Relaxed crystal structures

CuZn(OH)4 (P1), relaxed in r2SCAN+rVV10:
{"group": "P1", "cell": {"a": 2.964, "b": 5.14, "c": 5.498, "alpha": 90.95, "beta": 90.7, "gamma": 98.97}, "sites": [["Cu", "1a", 0, 0, 0], ["Zn", "1a", 0.6103, 0.3168, 0.478], ["O", "1a", 0.0506, 0.0991, 0.6122], ["O", "1a", 0.1821, 0.5975, 0.4749], ["O", "1a", 0.4399, 0.7424, 0.9617], ["O", "1a", 0.5593, 0.2314, 0.1099], ["H", "1a", 0.0358, 0.9173, 0.5529], ["H", "1a", 0.2394, 0.6626, 0.3118], ["H", "1a", 0.3929, 0.7002, 0.7876], ["H", "1a", 0.5683, 0.4059, 0.0381]]}

Zn(OH)2 (P21), no spin, relaxed in r2SCAN+rVV10:
{"group": "P2_1", "cell": {"a": 3.015, "b": 5.467, "c": 5.14, "beta": 99}, "sites": [["Zn", "2a", 0.1948, 0, 0.3436], ["O", "2a", 0.2493, 0.3598, 0.4295], ["O", "2a", 0.3613, 0.5033, 0.9337], ["H", "2a", 0.2464, 0.4244, 0.2496], ["H", "2a", 0.4186, 0.6731, 0.9862]]}

Zn(OH)2·H2O (P21), relaxed in r2SCAN+rVV10:
{"group": "P2_1", "cell": {"a": 3.07, "b": 5.416, "c": 7.107, "beta": 84.44}, "sites": [["Zn", "2a", 0.7761, 0, 0.3536], ["O", "2a", 0.7506, 0.3402, 0.4925], ["O", "2a", 0.3177, 0.1014, 0.1701], ["O", "2a", 0.93, 0.6214, 0.165], ["H", "2a", 0.7911, 0.4468, 0.3815], ["H", "2a", 0.3028, 0.2796, 0.1788], ["H", "2a", 0.2186, 0.6941, 0.1448], ["H", "2a", 0.8395, 0.5989, 0.0316]]}

Zn2(OH)4·3H2O (C2), relaxed in r2SCAN+rVV10:
{"group": "C2", "cell": {"a": 17.492, "b": 5.587, "c": 3.044, "beta": 91.89}, "sites": [["Zn", "4c", 0.1936, 0, 0.2383], ["O", "4c", 0.245, 0.3301, 0.2419], ["O", "4c", 0.1177, 0.0454, 0.7204], ["O", "4c", 0.1069, 0.5448, 0.4043], ["O", "2a", 0, 0.8018, 0], ["H", "4c", 0.1973, 0.4208, 0.2479], ["H", "4c", 0.1002, 0.209, 0.682], ["H", "4c", 0.1207, 0.6237, 0.6777], ["H", "4c", 0.0613, 0.6352, 0.2894], ["H", "4c", 0.0391, 0.9081, 0.8672]]}

ZnMnO2(OH)2 (Pm), relaxed in r2SCAN+rVV10:
{"group": "Pm", "cell": {"a": 5.282, "b": 2.934, "c": 4.762, "beta": 109.06}, "sites": [["Zn", "1a", 0, 0, 0], ["Mn", "1b", 0.4974, 0.5, 0.0098], ["O", "1a", 0.4296, 0, 0.2465], ["O", "1b", 0.881, 0.5, 0.2342], ["O", "1a", 0.5783, 0, 0.7999], ["O", "1b", 0.1433, 0.5, 0.8029], ["H", "1a", 0.498, 0, 0.4762], ["H", "1b", 0.972, 0.5, 0.4551]]}

Zn2(OH)4·3H2O (C2), relaxed in r2SCAN:
{"group": "C2", "cell": {"a": 17.714, "b": 5.635, "c": 3.059, "beta": 91.47}, "sites": [["Zn", "4c", 0.1949, 0, 0.2404], ["O", "4c", 0.2442, 0.3308, 0.2428], ["O", "4c", 0.1199, 0.0404, 0.7267], ["O", "4c", 0.1061, 0.5419, 0.4058], ["O", "2a", 0, 0.8008, 0], ["H", "4c", 0.1969, 0.4187, 0.2497], ["H", "4c", 0.1019, 0.2017, 0.6912], ["H", "4c", 0.1196, 0.6236, 0.6737], ["H", "4c", 0.0614, 0.6301, 0.291], ["H", "4c", 0.0391, 0.9052, 0.8724]]}
